Relaxed structures: Ibam V6Si5(011) on P42/mnm MgF2(110)

1 cell of V6Si5(011) on 3 of MgF2(110), with [100] along [1-11]; the film is strained by +0.3% and −4.4% in the plane and +1.4% along its normal. The learned potential PET-MAD placed the film on the substrate, for up to three pairs of terminations. DFT then relaxed up to 6 Å on each side of the interface, with the rest of the substrate held and the rest of the film rigid, and the same atoms of each slab alone.

The interface (72 F, 36 Mg, 30 Si and 36 V atoms), relaxed in r2SCAN+rVV10:
174
Lattice="3.0267 6.4861 0 -6.0533 6.4861 0 0 0 48" pbc="T T F"
F -0.003 0.006 7.097
F -3.029 6.492 7.097
F -0.003 6.492 7.097
Mg -4.542 6.487 8.248
Mg -1.515 6.487 8.248
Mg 1.512 6.487 8.248
F -1.512 2.018 8.296
F -1.511 4.469 8.284
F 1.515 4.469 8.284
F -4.538 8.504 8.296
F -1.512 8.504 8.296
F -1.511 10.955 8.284
Mg -3.025 3.244 8.503
Mg 0.002 3.244 8.503
Mg -3.025 9.73 8.503
F -3.029 6.482 9.654
F -0.002 6.482 9.654
F 3.025 6.482 9.654
F -3.027 3.248 10.41
F 0 3.248 10.41
F -3.027 9.734 10.41
Mg 0 0 11.627
Mg -3.026 6.486 11.627
Mg 0 6.486 11.627
Mg -1.513 3.245 11.707
Mg 1.513 3.245 11.707
F -4.539 5.201 11.665
F -1.513 5.201 11.665
F 1.514 5.201 11.665
F -4.539 7.774 11.659
F -1.513 7.774 11.659
F 1.514 7.774 11.659
Mg -1.513 9.731 11.707
F -3.027 3.243 12.957
F 0 3.243 12.957
F -3.027 9.729 12.957
F 0 0 13.641
F -3.027 6.486 13.641
F 0 6.486 13.641
F -1.513 1.963 14.921
Mg -3.027 3.243 14.921
Mg 0 3.243 14.921
F -1.513 4.523 14.921
F 1.513 4.523 14.921
Mg -4.54 6.486 14.921
Mg -1.513 6.486 14.921
Mg 1.513 6.486 14.921
F -4.54 8.45 14.921
F -1.513 8.45 14.921
Mg -3.027 9.729 14.921
F -1.513 11.009 14.921
F 0 0 16.2
F -3.027 6.486 16.2
F 0 6.486 16.2
F -3.027 3.243 16.884
F 0 3.243 16.884
F -3.027 9.729 16.884
Mg 0 0 18.164
Mg -1.513 3.243 18.164
Mg 1.513 3.243 18.164
F -4.54 5.206 18.164
F -1.513 5.206 18.164
F 1.513 5.206 18.164
Mg -3.027 6.486 18.164
Mg 0 6.486 18.164
F -4.54 7.766 18.164
F -1.513 7.766 18.164
F 1.513 7.766 18.164
Mg -1.513 9.729 18.164
F -3.027 3.243 19.444
F 0 3.243 19.444
F -3.027 9.729 19.444
F 0 0 20.127
F -3.027 6.486 20.127
F 0 6.486 20.127
F -1.508 1.95 21.419
Mg -3.009 3.239 21.385
Mg 0.004 3.238 21.44
F -1.503 4.519 21.383
F 1.517 4.52 21.409
Mg -4.546 6.478 21.422
Mg -1.505 6.477 21.398
F -4.541 8.437 21.41
F -1.504 8.446 21.431
Mg -3.035 9.72 21.391
F -1.513 10.999 21.424
Mg 1.518 6.477 21.455
F -0.033 6.446 22.722
F -6.027 6.475 22.742
F -3.006 6.47 22.7
F -2.963 3.3 23.334
F -3.056 9.678 23.343
F 0.009 3.249 23.417
F 1.478 7.742 24.539
Mg -1.488 9.758 24.484
F 1.51 5.165 24.625
Mg -3 6.468 24.644
Mg -1.522 3.206 24.736
F -4.51 5.24 24.687
Mg 0.03 6.452 24.72
F -1.504 7.735 24.711
Mg -4.498 9.7 24.746
F -1.504 5.2 24.846
Mg 3.006 6.486 24.782
F -4.481 7.724 24.769
F 0.003 2.975 25.922
F -0.12 9.642 25.863
F -2.831 9.821 25.87
V -1.405 9.225 27.496
Si 2.043 6.667 27.603
V 0.221 2.474 27.921
Si -3.499 8.322 28.343
V -3.525 10.821 28.278
Si 0.008 4.818 28.419
Si -4.041 4.855 28.654
Si 0.129 7.814 28.732
V -5.173 6.857 29.225
V -1.964 6.387 29.261
V -2.091 3.685 29.357
V -1.761 9.237 29.884
Si -0.887 1.822 30.043
V 1.291 6.063 30.056
V 1.21 3.217 30.311
Si -2.82 11.302 30.642
Si -0.646 4.909 30.839
Si -3.444 7.662 30.928
V -3.364 5.191 31.288
Si -0.077 9.281 31.629
V -5.681 7.058 31.656
V -1.212 7.123 31.658
V -0.857 3.017 32.328
Si 1.064 7.328 32.317
V -2.408 9.534 32.255
V 1.343 4.937 32.653
Si -4.684 8.955 32.971
Si -1.328 5.204 33.136
Si -2.2 11.789 33.292
V -3.274 6.92 33.632
V -0.236 0.847 34.012
V -3.334 4.112 33.981
Si -1.26 8.349 33.99
Si -2.023 2.321 34.605
V 0.048 6.557 34.615
V -3.045 9.827 34.585
V -0.008 3.752 34.968
Si 1.942 5.369 35.302
Si -1.957 5.464 35.462
Si -4.66 8.208 35.616
V -4.63 5.739 35.915
V -2.424 7.647 36.233
V -0.872 1.131 36.32
Si -1.293 9.826 36.256
V -2.047 3.529 36.874
V -3.645 10.088 36.879
Si -0.179 7.851 36.953
V 0.084 5.451 37.273
Si 0.159 2.986 37.66
Si -2.608 5.731 37.733
Si 2.569 5.835 37.909
V -4.494 7.442 38.251
Si -2.381 8.815 38.437
V -1.522 11.075 38.505
V 1.487 7.903 38.748
V -1.178 6.963 39.247
V -1.357 4.2 39.322
V -4.156 10.293 39.307
Si -0.485 9.317 39.845
Si 0.73 5.761 40.056
Si -3.286 5.916 40.153
Si 0.258 2.307 40.298
V -5.849 6.293 40.274
V -3.368 8.288 40.59
V 1.085 7.96 40.969
Si -2.36 10.533 41.019

The strained slab of Ibam V6Si5(011) alone (30 Si and 36 V atoms), relaxed in r2SCAN+rVV10:
66
Lattice="3.0267 6.4861 0 -6.0533 6.4861 0 0 0 26.88" pbc="T T F"
V -1.204 9.099 6.748
Si 2.086 6.667 6.806
V 0.269 2.404 7.109
Si -3.414 8.322 7.368
V -3.489 10.854 7.431
Si 0.069 4.766 7.525
Si -4.001 4.813 7.732
Si 0.131 7.73 8.142
V -2.038 3.624 8.446
V -1.972 6.319 8.425
V -5.086 6.833 8.366
V -1.731 9.195 9.025
Si -0.827 1.765 9.208
V 1.346 5.982 9.256
V 1.272 3.16 9.418
Si -2.746 11.266 9.8
Si -0.613 4.823 9.976
Si -3.393 7.622 10.098
V -3.302 5.155 10.427
V -5.627 7.016 10.814
V -1.141 7.071 10.766
Si -0.03 9.241 10.768
V -2.356 9.495 11.411
V -0.812 2.966 11.491
Si 1.115 7.286 11.476
V 1.399 4.892 11.795
Si -4.632 8.912 12.119
Si -1.274 5.159 12.283
Si -2.146 11.744 12.439
V -3.22 6.875 12.779
V -3.28 4.067 13.128
Si -1.207 8.305 13.136
V -0.182 0.802 13.159
V -2.991 9.782 13.732
Si -1.969 2.276 13.752
V 0.102 6.512 13.762
V 0.046 3.707 14.115
Si 1.996 5.324 14.449
Si -1.903 5.419 14.609
Si -4.607 8.163 14.763
V -4.576 5.694 15.062
V -2.37 7.603 15.38
Si -1.239 9.782 15.403
V -0.819 1.086 15.467
V -1.994 3.484 16.021
V -3.592 10.043 16.026
Si -0.126 7.806 16.101
V 0.138 5.406 16.42
Si 0.212 2.942 16.807
Si -2.554 5.686 16.88
Si 2.623 5.791 17.056
V -4.441 7.397 17.398
Si -2.328 8.77 17.584
V -1.468 11.03 17.652
V 1.54 7.858 17.895
V -1.124 6.918 18.394
V -1.303 4.155 18.469
V -4.103 10.249 18.454
Si -0.432 9.273 18.992
Si 0.784 5.716 19.203
Si -3.233 5.871 19.299
Si 0.312 2.262 19.445
V -5.795 6.248 19.421
V -3.314 8.243 19.736
V 1.139 7.915 20.116
Si -2.306 10.488 20.165

The interface (72 F, 36 Mg, 30 Si and 36 V atoms), relaxed in r2SCAN+rVV10:
174
Lattice="3.0267 6.4861 0 -6.0533 6.4861 0 0 0 48" pbc="T T F"
F -0.003 0.006 7.219
F -3.029 6.492 7.219
F -0.003 6.492 7.219
F -1.512 2.018 8.417
F -1.511 4.469 8.406
F 1.515 4.469 8.406
Mg -4.542 6.487 8.37
Mg -1.515 6.487 8.37
Mg 1.512 6.487 8.37
F -4.538 8.504 8.417
F -1.512 8.504 8.417
F -1.511 10.955 8.406
Mg -3.025 3.244 8.625
Mg 0.002 3.244 8.625
Mg -3.025 9.73 8.625
F -3.029 6.482 9.776
F -0.002 6.482 9.776
F 3.025 6.482 9.776
F -3.027 3.248 10.532
F 0 3.248 10.532
F -3.027 9.734 10.532
Mg 0 0 11.748
Mg -3.026 6.486 11.748
Mg 0 6.486 11.748
Mg -1.513 3.245 11.829
Mg 1.513 3.245 11.829
F -4.539 5.201 11.787
F -1.513 5.201 11.787
F 1.514 5.201 11.787
F -4.539 7.774 11.781
F -1.513 7.774 11.781
F 1.514 7.774 11.781
Mg -1.513 9.731 11.829
F -3.027 3.243 13.079
F 0 3.243 13.079
F -3.027 9.729 13.079
F 0 0 13.763
F -3.027 6.486 13.763
F 0 6.486 13.763
F -1.513 1.963 15.043
Mg -3.027 3.243 15.043
Mg 0 3.243 15.043
F -1.513 4.523 15.043
F 1.513 4.523 15.043
Mg -4.54 6.486 15.043
Mg -1.513 6.486 15.043
Mg 1.513 6.486 15.043
F -4.54 8.45 15.043
F -1.513 8.45 15.043
Mg -3.027 9.729 15.043
F -1.513 11.009 15.043
F 0 0 16.322
F -3.027 6.486 16.322
F 0 6.486 16.322
F -3.027 3.243 17.006
F 0 3.243 17.006
F -3.027 9.729 17.006
Mg 0 0 18.286
Mg -1.513 3.243 18.286
Mg 1.513 3.243 18.286
F -4.54 5.206 18.286
F -1.513 5.206 18.286
F 1.513 5.206 18.286
Mg -3.027 6.486 18.286
Mg 0 6.486 18.286
F -4.54 7.766 18.286
F -1.513 7.766 18.286
F 1.513 7.766 18.286
Mg -1.513 9.729 18.286
F -3.027 3.243 19.565
F 0 3.243 19.565
F -3.027 9.729 19.565
F 0 0 20.249
F -3.027 6.486 20.249
F 0 6.486 20.249
F -1.516 1.964 21.505
F 1.502 4.523 21.55
Mg -4.543 6.494 21.549
Mg -1.513 6.499 21.534
Mg 1.511 6.489 21.522
F -4.547 8.455 21.538
F -1.505 8.461 21.529
Mg -3.027 9.735 21.512
Mg -3.014 3.246 21.556
Mg -0.013 3.24 21.558
F -1.512 4.535 21.552
F -1.504 11.016 21.559
F -0.027 0.044 22.821
F -3.019 6.524 22.829
F 0.009 6.511 22.813
F -2.951 3.192 23.548
F -3.027 9.704 23.459
F -0.072 3.183 23.554
F -4.535 5.196 24.643
F 1.486 5.181 24.625
F -1.446 7.734 24.729
Mg -4.539 9.68 24.731
Mg -1.498 9.707 24.734
F -1.52 5.232 24.849
Mg -3.039 6.52 24.808
Mg 0.007 6.461 24.771
F -4.623 7.713 24.802
Mg -3.053 12.912 24.796
Mg -1.524 3.263 24.984
F 1.499 7.743 25.032
F -3.011 9.318 25.912
F 0.137 3.445 26.116
F -3.164 3.517 26.124
Si -2.995 11.661 27.441
V 0.835 4.302 27.901
Si -2.586 6.741 27.868
V -3.736 4.445 28.006
V -2.795 9.224 28.026
V -4.889 7.029 28.471
Si -1.47 4.768 28.618
V -0.382 6.933 28.767
Si 1.872 6.404 29.082
V -1.24 2.398 29.251
Si -0.766 9.114 29.465
Si -4.773 9.222 29.622
V -2.798 10.841 29.972
Si -3.801 5.793 30.233
V 0.287 4.807 30.277
V -2.836 8.039 30.28
Si -1.534 6.231 30.938
V -5.6 7.25 30.855
V -2.471 4.003 30.957
V 0.504 7.663 31.283
Si -0.546 2.82 31.648
Si -1.451 9.379 31.776
Si 1.912 5.631 31.928
V -4.119 9.66 32.25
V -0.347 5.054 32.647
Si -3.865 7.268 32.605
V -1.926 11.584 32.615
V -0.139 1.052 33.223
Si -2.685 5.298 33.235
V -1.594 7.478 33.256
V -2.457 2.907 33.619
Si 0.624 6.933 33.944
Si -2.085 9.674 34.099
Si 0.07 3.287 34.255
V 2.022 4.904 34.595
V -4.09 8.582 34.944
V -0.993 5.317 34.975
Si -5.044 6.333 34.953
V -0.775 1.325 35.549
V -3.735 4.541 35.579
Si -2.78 6.791 35.568
V -0.752 8.222 35.904
Si -1.821 3.351 36.255
Si -2.707 9.935 36.358
Si 0.649 6.198 36.551
V 0.67 3.73 36.837
V -3.167 12.142 37.191
V -1.601 5.572 37.321
Si -5.122 7.834 37.282
V -2.842 8.017 37.825
V -1.421 1.592 37.905
Si -3.927 5.846 37.868
V -0.679 9.919 38.15
Si -0.664 7.445 38.596
Si -3.416 10.23 38.573
Si -1.227 3.811 39.005
V 0.813 5.443 39.037
V 0.742 2.623 39.522
Si -0.224 0.377 39.632
V -2.253 5.882 39.702
V -1.911 11.477 39.975
V -2.131 8.861 40.137
V 0.924 8.216 40.157
Si -4.008 7.283 40.252
Si -3.112 3.763 40.773
Si -3.961 10.555 40.873

The strained slab of Ibam V6Si5(011) alone (30 Si and 36 V atoms), relaxed in r2SCAN+rVV10:
66
Lattice="3.0267 6.4861 0 -6.0533 6.4861 0 0 0 26.88" pbc="T T F"
Si -2.949 11.517 6.63
Si -2.569 6.76 7.129
V 0.914 4.347 7.296
V -2.778 9.165 7.431
V -3.815 4.621 7.527
Si -1.427 4.726 7.639
V -4.849 6.948 7.778
V -0.38 6.911 8.1
Si 1.903 6.405 8.316
V -1.244 2.428 8.541
Si -0.729 9.108 8.755
Si 1.258 2.697 8.926
V -2.803 10.841 9.259
V 0.265 4.816 9.54
V -2.834 8.053 9.615
Si -3.823 5.819 9.676
Si -1.534 6.237 10.248
V -5.639 7.255 10.168
V -2.459 4.003 10.252
V 0.492 7.676 10.607
Si -0.549 2.827 10.962
Si -1.448 9.395 11.088
Si 1.9 5.625 11.232
V -4.131 9.658 11.57
Si -3.879 7.272 11.922
V -0.355 5.058 11.961
V -1.938 11.589 11.952
V -0.147 1.054 12.537
Si -2.692 5.3 12.549
V -1.601 7.48 12.57
V -2.464 2.909 12.933
Si 0.617 6.936 13.258
Si -2.092 9.676 13.413
Si 0.063 3.289 13.569
V 2.015 4.906 13.909
V -1 5.319 14.289
Si -5.051 6.335 14.267
V -4.098 8.584 14.258
V -0.782 1.327 14.863
V -3.743 4.543 14.893
Si -2.787 6.793 14.882
V -0.76 8.225 15.218
Si -1.828 3.353 15.569
Si -2.714 9.937 15.672
Si 0.642 6.201 15.865
V 0.663 3.732 16.151
V -3.174 12.144 16.505
V -1.608 5.575 16.635
Si -5.129 7.836 16.596
V -2.849 8.019 17.139
V -1.428 1.595 17.219
Si -3.934 5.849 17.182
V -0.686 9.921 17.464
Si -0.671 7.448 17.91
Si -3.423 10.232 17.887
Si -1.235 3.813 18.319
V 0.805 5.446 18.351
V 0.734 2.625 18.836
Si -0.231 0.379 18.946
V -2.261 5.884 19.016
V -1.919 11.479 19.289
V 0.916 8.218 19.471
V -2.139 8.863 19.451
Si -4.015 7.285 19.565
Si -3.12 3.765 20.087
Si -3.968 10.557 20.187

The interface (72 F, 36 Mg, 30 Si and 36 V atoms), relaxed in r2SCAN+rVV10:
174
Lattice="3.0267 6.4861 0 -6.0533 6.4861 0 0 0 48" pbc="T T F"
F -0.003 0.006 7.129
F -3.029 6.492 7.129
F -0.003 6.492 7.129
F -1.512 2.018 8.328
F -1.511 4.469 8.316
F 1.515 4.469 8.316
Mg -4.542 6.487 8.28
Mg -1.515 6.487 8.28
Mg 1.512 6.487 8.28
F -4.538 8.504 8.328
F -1.512 8.504 8.328
F -1.511 10.955 8.316
Mg -3.025 3.244 8.535
Mg 0.002 3.244 8.535
Mg -3.025 9.73 8.535
F -3.029 6.482 9.686
F -0.002 6.482 9.686
F 3.025 6.482 9.686
F -3.027 3.248 10.442
F 0 3.248 10.442
F -3.027 9.734 10.442
Mg 0 0 11.659
Mg -1.513 3.245 11.739
Mg 1.513 3.245 11.739
F -4.539 5.201 11.697
F -1.513 5.201 11.697
F 1.514 5.201 11.697
Mg -3.026 6.486 11.659
Mg 0 6.486 11.659
F -4.539 7.774 11.691
F -1.513 7.774 11.691
F 1.514 7.774 11.691
Mg -1.513 9.731 11.739
F -3.027 3.243 12.989
F 0 3.243 12.989
F -3.027 9.729 12.989
F 0 0 13.673
F -3.027 6.486 13.673
F 0 6.486 13.673
F -1.513 1.963 14.953
Mg -3.027 3.243 14.953
Mg 0 3.243 14.953
F -1.513 4.523 14.953
F 1.513 4.523 14.953
Mg -4.54 6.486 14.953
Mg -1.513 6.486 14.953
Mg 1.513 6.486 14.953
F -4.54 8.45 14.953
F -1.513 8.45 14.953
Mg -3.027 9.729 14.953
F -1.513 11.009 14.953
F 0 0 16.232
F -3.027 6.486 16.232
F 0 6.486 16.232
F -3.027 3.243 16.916
F 0 3.243 16.916
F -3.027 9.729 16.916
Mg 0 0 18.196
Mg -1.513 3.243 18.196
Mg 1.513 3.243 18.196
F -4.54 5.206 18.196
F -1.513 5.206 18.196
F 1.513 5.206 18.196
Mg -3.027 6.486 18.196
Mg 0 6.486 18.196
F -4.54 7.766 18.196
F -1.513 7.766 18.196
F 1.513 7.766 18.196
Mg -1.513 9.729 18.196
F -3.027 3.243 19.476
F 0 3.243 19.476
F -3.027 9.729 19.476
F 0 0 20.159
F -3.027 6.486 20.159
F 0 6.486 20.159
Mg -3.018 3.245 21.444
F -1.497 4.523 21.437
F 1.517 4.521 21.432
Mg -4.538 6.48 21.445
Mg 1.52 6.482 21.429
F -1.512 11.006 21.43
F -1.498 1.96 21.456
Mg 0.009 3.245 21.468
Mg -1.505 6.482 21.452
F -4.534 8.445 21.473
F -1.513 8.445 21.465
Mg -3.023 9.731 21.458
F -3.024 6.449 22.72
F 0.042 6.467 22.733
F -3.036 12.947 22.733
F -3.001 3.261 23.392
F -3.031 9.819 23.442
F 0.032 3.285 23.464
F -1.502 7.779 24.547
F -4.509 7.776 24.586
Mg -1.501 3.275 24.74
F -4.532 5.24 24.739
F -1.475 5.237 24.664
Mg -6.019 6.517 24.692
Mg -2.993 6.498 24.686
Mg 0.029 6.525 24.694
F 1.56 7.778 24.749
Mg -1.498 9.741 24.708
Mg -4.506 9.742 24.773
F 1.558 5.246 24.877
F -3.023 3.321 25.894
F -2.998 9.494 26.03
F 0.03 3.279 26.064
Si -0.93 6.727 27.417
Si -4.901 7.048 27.537
V 0.244 2.686 28.035
V -2.821 8.514 28.064
Si -0.829 10.022 28.162
V -3.027 5.863 28.346
V -2.59 11.433 28.654
Si -1.633 3.998 28.758
V 0.441 8.173 28.81
Si 2.429 7.048 29.296
V 0.369 5.437 29.357
Si -1.503 7.124 29.705
Si -4.232 9.896 29.695
V -4.18 7.41 30.081
V -0.417 2.789 30.441
Si -3.999 4.994 30.524
V -2.045 9.314 30.491
Si -2.765 3.033 31.03
V -3.283 11.764 31.029
V -1.711 5.204 31.127
V 0.511 7.136 31.445
Si 0.522 4.671 31.817
Si -2.175 7.405 31.968
Si -0.021 1.023 32.077
V -4.13 9.117 32.419
V -1.084 3.041 32.795
V -4.191 6.319 32.791
Si -2.115 10.554 32.79
Si -2.86 4.518 33.408
V 2.171 5.538 33.389
V -0.789 8.755 33.419
V -0.845 5.95 33.772
Si 1.105 7.567 34.105
Si -2.794 7.662 34.266
Si 0.556 3.919 34.42
V 0.604 1.461 34.744
V -1.71 3.317 35.138
V -3.28 9.857 35.108
Si -2.191 12.038 35.129
V -2.941 5.739 35.712
V 1.539 5.786 35.699
Si -1.006 10.062 35.716
V -0.783 7.678 36.07
Si -0.722 5.216 36.405
Si -3.439 7.931 36.542
Si -1.33 1.522 36.699
V 0.633 3.156 36.994
V -5.461 6.83 37.381
Si -3.368 11.056 37.412
V -2.276 3.591 37.486
Si -4.08 5.051 37.989
V -2.009 9.283 37.996
V 0.91 6.021 38.105
V -2.048 6.481 38.364
Si -0.091 8.125 38.719
Si -4.13 8.251 38.792
V -0.63 1.927 39.099
Si -0.703 4.424 39.261
V 1.591 3.913 39.601
V -3.017 3.852 39.839
Si 2.624 6.113 39.933
V -4.091 6.319 40.09
V -2.126 8.183 40.205
V 0.287 6.448 40.331
Si -2.242 10.594 40.493
Si -1.937 5.838 40.984

The strained slab of Ibam V6Si5(011) alone (30 Si and 36 V atoms), relaxed in r2SCAN+rVV10:
66
Lattice="3.0267 6.4861 0 -6.0533 6.4861 0 0 0 26.88" pbc="T T F"
Si -0.835 6.773 6.598
Si -4.784 7.08 6.723
Si -0.755 9.999 7.257
V 0.485 2.734 7.358
V -2.739 8.463 7.418
V -2.906 5.845 7.483
V -2.502 11.426 7.82
Si -1.513 3.962 7.851
V 0.536 8.172 8.021
Si -0.474 0.562 8.457
V 0.504 5.404 8.498
Si -1.37 7.069 8.912
Si -4.087 9.917 9.031
V -4.064 7.423 9.306
V -0.31 2.787 9.613
Si -3.874 4.992 9.672
V -1.893 9.293 9.687
Si -2.642 3.034 10.228
V -3.154 11.797 10.23
V -1.59 5.191 10.335
V 0.603 7.145 10.66
Si 0.648 4.674 10.996
Si -2.061 7.398 11.171
Si 0.092 1.039 11.286
V -4.014 9.127 11.637
V -0.971 3.051 11.998
V -4.078 6.317 11.99
Si -1.999 10.556 11.977
Si -2.747 4.52 12.606
V 2.284 5.54 12.586
V -0.676 8.756 12.617
V -0.732 5.952 12.969
Si 1.218 7.568 13.303
Si -2.681 7.664 13.463
Si 0.669 3.921 13.617
V -5.336 7.949 13.942
V -1.597 3.319 14.336
Si -5.104 5.554 14.326
V -3.167 9.858 14.305
V -2.827 5.74 14.909
V 1.652 5.788 14.896
Si -0.893 10.064 14.914
V -0.67 7.68 15.268
Si -0.608 5.218 15.603
Si -3.325 7.933 15.74
Si -1.217 1.524 15.896
V 0.746 3.158 16.192
V -5.348 6.832 16.578
Si -3.255 11.058 16.609
V -2.163 3.593 16.683
Si -3.966 5.053 17.187
V -1.895 9.284 17.193
V 1.023 6.023 17.302
V -1.935 6.482 17.562
Si 0.022 8.127 17.917
Si -4.017 8.253 17.989
V -0.517 1.929 18.296
Si -0.589 4.426 18.459
V 1.704 3.915 18.799
V -2.904 3.854 19.036
Si 2.737 6.115 19.131
V -3.977 6.321 19.288
V -2.013 8.185 19.402
V 0.4 6.449 19.529
Si -2.129 10.595 19.69
Si -1.824 5.84 20.181
